Relaxed surfaces of HfTa8AuPt8Al9 (P31m)

Miller indices refer to the conventional cell with roughly a = 7.4 Å, c = 10.5 Å. A slab's termination, or an adsorbate's site, needn't be the most stable one. Unless it was free, the lattice is the bulk crystal's, which may come from another functional.

A (0001) slab (9 Al, 1 Au, 1 Hf, 8 Pt and 8 Ta atoms), relaxed in r2SCAN with the first 9 atoms held:
27
Lattice="7.4201 0 0 -3.71 6.426 0 0 0 23.7511" pbc="T T F"
Al 3.71 2.142 11.028
Al 0 4.284 11.028
Al 0 0 11.062
Pt 2.481 0 11.878
Pt -1.24 2.148 11.878
Pt 2.47 4.278 11.878
Ta 4.948 0 12.765
Ta 1.236 2.141 12.765
Ta -2.474 4.285 12.765
Al 4.911 0 7.79
Al 1.254 2.173 7.79
Al -2.456 4.253 7.79
Au 0 0 8.42
Pt 3.71 2.142 8.5
Pt 0 4.284 8.5
Ta 2.495 0 9.231
Ta -1.248 2.161 9.231
Ta 2.462 4.265 9.231
Al 2.458 0 14.498
Al -1.229 2.129 14.498
Al 2.481 4.297 14.498
Pt 4.905 0 15.387
Pt 1.258 2.178 15.387
Pt -2.452 4.248 15.387
Ta 3.71 2.142 16.123
Ta 0 4.284 16.123
Hf 0 0 16.234

A (10-10) slab (18 Al, 2 Au, 2 Hf, 16 Pt and 16 Ta atoms), relaxed in r2SCAN:
54
Lattice="7.4201 0 0 0 10.4918 0 0 0 25.8009" pbc="T T F"
Ta 2.433 3.526 7.533
Ta 0 0.045 7.58
Al 5.108 1.671 7.564
Al 0.104 5.182 7.624
Ta 4.907 6.993 7.59
Al 2.585 8.624 7.601
Pt 5.037 9.559 7.612
Pt 0.073 2.607 7.713
Pt 2.518 6.062 7.707
Al 1.201 1.75 9.726
Au 3.684 2.69 9.683
Ta 6.182 3.548 9.692
Al 3.693 5.298 9.728
Pt 6.149 6.146 9.691
Ta 1.192 7.024 9.691
Al 6.163 8.746 9.694
Pt 1.156 9.623 9.676
Hf 3.69 10.473 9.652
Ta 7.392 0.019 11.825
Pt 7.396 2.66 11.84
Al 7.395 5.281 11.836
Pt 2.438 6.139 11.848
Ta 4.91 7.027 11.828
Al 2.451 8.753 11.829
Al 4.94 1.755 11.86
Ta 2.429 3.538 11.857
Pt 4.943 9.623 11.869
Al 1.23 1.755 13.941
Ta 6.139 3.538 13.944
Pt 1.233 9.623 13.932
Ta 3.682 0.019 13.976
Pt 3.686 2.66 13.961
Al 3.685 5.281 13.965
Pt 6.148 6.139 13.953
Ta 1.2 7.027 13.973
Al 6.161 8.753 13.972
Al 4.911 1.75 16.075
Au 7.394 2.69 16.118
Ta 2.472 3.548 16.109
Al 7.403 5.298 16.073
Pt 2.439 6.146 16.11
Ta 4.902 7.024 16.11
Al 2.453 8.746 16.107
Pt 4.866 9.623 16.125
Hf 7.4 10.473 16.149
Pt 3.783 2.607 18.088
Pt 6.228 6.062 18.094
Ta 3.71 0.045 18.221
Al 1.398 1.671 18.237
Al 3.814 5.182 18.177
Ta 1.197 6.993 18.211
Al 6.295 8.624 18.2
Pt 1.327 9.559 18.189
Ta 6.143 3.526 18.268

A (2-1-11) slab (27 Al, 3 Au, 3 Hf, 24 Pt and 24 Ta atoms), relaxed in r2SCAN with the first 27 atoms held:
81
Lattice="12.8505 0 0 6.4238 11.1297 0 0 0 23.7759" pbc="T T F"
Ta 4.289 2.477 11.015
Ta 8.564 2.472 11.01
Ta 12.857 2.511 11.002
Ta 6.422 6.182 11.01
Ta 14.998 6.188 11.013
Ta 8.602 9.88 11.002
Ta 12.856 9.896 11.013
Hf 17.099 9.874 10.998
Ta 10.714 6.187 11.05
Pt 6.424 3.709 11.83
Au 0.043 0.025 11.903
Pt 8.52 0.026 11.904
Pt 10.727 3.72 11.893
Pt 14.986 3.714 11.881
Pt 4.281 7.367 11.904
Pt 8.584 7.43 11.893
Pt 12.844 7.416 11.891
Pt 10.708 11.123 11.881
Al 8.567 4.947 12.723
Al 6.412 1.232 12.757
Al 2.185 1.262 12.778
Al 10.679 1.255 12.773
Al 4.272 4.937 12.757
Al 12.866 4.956 12.767
Al 6.425 8.622 12.773
Al 10.724 8.666 12.767
Al 14.981 8.65 12.752
Hf 8.51 4.914 7.495
Ta 2.15 1.242 7.62
Ta 6.417 1.238 7.626
Ta 10.718 1.243 7.637
Ta 4.28 4.938 7.626
Ta 12.906 4.916 7.619
Ta 6.434 8.661 7.637
Ta 10.709 8.72 7.619
Ta 14.991 8.656 7.649
Au 10.734 6.198 8.325
Pt 17.138 9.896 8.301
Pt 8.563 2.433 8.367
Pt 4.278 2.47 8.373
Pt 12.868 2.477 8.37
Pt 6.388 6.2 8.367
Pt 14.995 6.173 8.371
Pt 8.578 9.906 8.37
Pt 12.843 9.901 8.371
Al 0.014 0.008 9.23
Al 4.288 0.016 9.279
Al 8.555 0.001 9.258
Al 2.157 3.706 9.279
Al 6.419 3.706 9.256
Al 10.705 3.695 9.273
Al 4.277 7.409 9.258
Al 8.551 7.425 9.273
Al 12.87 7.432 9.279
Hf 6.405 3.699 14.547
Ta 0.002 0.001 14.596
Ta 4.282 0.005 14.559
Ta 8.572 0 14.557
Ta 2.145 3.706 14.559
Ta 10.726 3.702 14.564
Ta 4.285 7.424 14.557
Ta 8.568 7.439 14.564
Ta 12.856 7.424 14.554
Pt 2.137 1.234 15.292
Pt 6.424 1.197 15.324
Pt 10.72 1.238 15.288
Pt 12.854 4.943 15.283
Pt 4.248 4.966 15.324
Pt 6.431 8.665 15.288
Pt 10.707 8.662 15.283
Pt 14.997 8.66 15.286
Au 8.594 4.962 15.403
Al 8.585 2.421 16.014
Al 4.263 2.462 16
Al 12.855 2.479 15.976
Al 6.388 6.225 16.014
Al 10.762 6.214 15.99
Al 14.976 6.195 15.974
Al 8.573 9.895 15.976
Al 12.851 9.874 15.974
Al 17.134 9.893 15.969

A (2-1-12) slab (36 Al, 4 Au, 4 Hf, 32 Pt and 32 Ta atoms), relaxed in r2SCAN with the first 42 atoms held:
108
Lattice="12.8505 0 0 0 12.8519 0 0 0 27.1121" pbc="T T F"
Al 11.434 0 11.506
Ta 5.004 2.141 11.545
Al 11.403 4.253 11.549
Ta 5.003 6.426 11.547
Al 11.403 8.599 11.549
Ta 5.004 10.711 11.545
Pt 3.561 0 12.049
Pt 3.568 4.278 12.04
Pt 3.568 8.574 12.04
Hf 8.533 0 12.527
Ta 8.564 4.284 12.549
Ta 8.564 8.568 12.549
Al 2.158 2.142 12.562
Al 2.185 6.426 12.582
Al 2.158 10.71 12.562
Pt 7.153 6.426 13.001
Pt 7.107 2.187 13.066
Pt 7.107 10.664 13.066
Al 5.702 0 13.55
Ta 12.162 2.172 13.558
Al 5.699 4.287 13.554
Ta 12.133 6.426 13.6
Al 5.699 8.565 13.554
Ta 12.162 10.68 13.558
Au 10.751 0 14.096
Pt 10.727 4.284 14.078
Pt 10.727 8.568 14.078
Al 9.291 6.426 14.535
Ta 2.861 0 14.576
Al 9.261 2.173 14.578
Ta 2.862 4.285 14.574
Ta 2.862 8.567 14.574
Al 9.261 10.679 14.578
Pt 1.426 2.148 15.069
Pt 1.419 6.426 15.078
Pt 1.426 10.704 15.069
Al 0.043 0 15.611
Ta 6.422 2.142 15.578
Al 0.015 4.284 15.591
Hf 6.391 6.426 15.556
Al 0.015 8.568 15.591
Ta 6.422 10.71 15.578
Ta 3.577 2.167 7.622
Ta 3.62 6.426 7.599
Ta 3.577 10.685 7.622
Au 2.221 0 8.069
Pt 2.312 4.277 8.158
Pt 2.312 8.575 8.158
Al 0.744 2.184 8.48
Al 0.744 10.668 8.48
Ta 7.128 4.278 8.628
Al 1.044 6.426 8.591
Ta 7.128 8.574 8.628
Ta 7.125 0 8.652
Pt 5.734 2.145 9.013
Pt 5.761 6.426 9.023
Pt 5.734 10.707 9.013
Hf 10.653 6.426 9.44
Al 4.327 0 9.542
Ta 10.754 2.145 9.559
Al 4.349 4.294 9.552
Al 4.349 8.558 9.552
Ta 10.754 10.707 9.559
Pt 9.335 0 9.931
Pt 9.281 4.251 10.008
Pt 9.281 8.601 10.008
Al 7.883 2.141 10.506
Al 7.879 6.426 10.521
Al 7.883 10.711 10.506
Ta 1.405 0 10.571
Ta 1.433 4.233 10.556
Ta 1.433 8.619 10.556
Au 12.844 6.426 11.034
Pt 12.842 2.135 11.052
Pt 12.842 10.717 11.052
Pt 5.015 0 16.062
Pt 4.959 4.242 16.087
Pt 4.959 8.61 16.087
Al 3.582 2.114 16.543
Al 3.577 6.426 16.533
Al 3.582 10.738 16.543
Ta 10.012 0 16.674
Ta 10.02 4.268 16.655
Ta 10.02 8.584 16.655
Pt 8.602 2.144 17.005
Pt 8.602 10.708 17.005
Au 8.585 6.426 17.123
Al 7.291 0 17.296
Al 7.221 4.228 17.469
Al 7.221 8.624 17.469
Ta 0.773 6.426 17.649
Ta 0.756 2.135 17.652
Ta 0.756 10.717 17.652
Pt 12.203 0 18.019
Pt 12.22 4.283 18.015
Pt 12.22 8.569 18.015
Al 10.837 2.147 18.337
Al 10.837 10.705 18.337
Al 10.886 6.426 18.365
Ta 4.362 4.286 18.58
Ta 4.362 8.566 18.58
Hf 4.392 0 18.671
Pt 2.954 2.165 18.937
Pt 3.009 6.426 18.918
Pt 2.954 10.687 18.937
Al 1.597 0 19.328
Al 1.634 4.302 19.34
Al 1.634 8.55 19.34
